Relaxed surfaces of Mo3Ti3B4 (Amm2)

Miller indices refer to the conventional cell with roughly a = 3.2 Å, b = 8.4 Å, c = 8.3 Å. A slab's termination, or an adsorbate's site, needn't be the most stable one. Unless it was free, the lattice is the bulk crystal's, which may come from another functional.

A (120) slab (40 B, 30 Mo and 30 Ti atoms), relaxed in r2SCAN:
100
Lattice="8.4289 0 0 0 10.6196 0 0 0 27.3927" pbc="T T F"
B 3.51 0.97 7.538
B 1.862 1.086 7.578
Ti 2.718 3.136 7.815
Ti 6.962 8.51 7.816
B 2.768 5.472 8.019
B 6.982 0.12 8.057
Mo 4.887 4.585 8.547
Mo 0.697 9.851 8.499
Mo 4.817 9.86 8.482
Ti 5.424 1.838 8.614
Mo 0.623 4.542 8.558
Mo 0.081 1.826 8.691
Ti 1.292 7.147 8.675
Mo 4.191 7.116 8.77
B 6.967 3.515 9.259
B 2.756 8.803 9.368
Ti 2.748 0.597 9.63
Ti 6.964 5.9 9.573
B 6.04 8.119 9.843
B 7.87 8.115 9.825
B 1.83 2.841 9.903
B 3.658 2.835 9.873
Ti 2.727 4.971 10.291
Ti 6.938 10.282 10.294
B 6.937 2.077 10.418
B 2.732 7.368 10.473
Mo 0.625 1.092 11.135
Mo 4.847 1.099 11.135
Mo 0.023 3.759 11.143
Ti 5.442 3.759 11.137
Mo 0.628 6.41 11.139
Mo 4.852 6.401 11.142
Ti 1.222 9.062 11.167
Mo 4.238 9.065 11.179
B 2.747 0.114 11.911
B 6.964 5.421 11.883
Ti 2.741 2.519 12.074
Ti 6.956 7.828 12.063
B 1.834 4.687 12.444
B 3.644 4.682 12.443
B 6.05 9.997 12.43
B 7.858 9.993 12.422
Ti 6.948 1.561 12.77
Ti 2.735 6.857 12.798
B 6.957 3.952 12.964
B 2.747 9.257 12.979
Ti 1.226 0.322 13.701
Mo 4.251 0.323 13.701
Mo 0.635 2.975 13.693
Mo 4.849 2.98 13.7
Mo 0.036 5.632 13.691
Ti 5.44 5.634 13.691
Mo 0.638 8.291 13.698
Mo 4.853 8.284 13.694
B 2.743 2.003 14.429
B 6.961 7.318 14.414
Ti 2.734 4.395 14.622
Ti 6.95 9.718 14.595
B 6.048 1.269 14.949
B 7.859 1.273 14.95
B 1.835 6.578 14.962
B 3.644 6.582 14.971
Ti 6.955 3.437 15.318
Ti 2.741 8.747 15.33
B 2.75 0.535 15.509
B 6.962 5.841 15.481
Mo 4.237 2.196 16.249
Mo 0.024 7.51 16.214
Ti 5.437 7.513 16.225
Ti 1.228 2.196 16.255
Mo 0.632 4.856 16.257
Mo 4.839 4.863 16.258
Mo 0.638 10.174 16.25
Mo 4.842 10.165 16.254
B 6.947 9.207 16.919
B 2.723 3.879 16.974
Ti 6.942 0.984 17.102
Ti 2.724 6.293 17.099
B 6.045 3.114 17.49
B 7.872 3.12 17.52
B 1.825 8.456 17.55
B 3.656 8.46 17.567
Ti 2.75 0.055 17.82
Ti 6.962 5.359 17.762
B 6.97 7.772 18.025
B 2.753 2.44 18.133
Mo 8.405 9.459 18.623
Mo 4.295 4.129 18.702
Ti 5.506 9.428 18.718
Mo 0.673 1.371 18.846
Mo 4.837 1.413 18.834
Ti 1.209 4.118 18.778
Mo 0.602 6.715 18.91
Mo 4.912 6.724 18.894
B 2.768 5.836 19.335
B 6.983 0.483 19.373
Ti 6.933 2.82 19.577
Ti 2.748 8.065 19.577
B 6.076 4.87 19.815
B 7.725 4.985 19.855
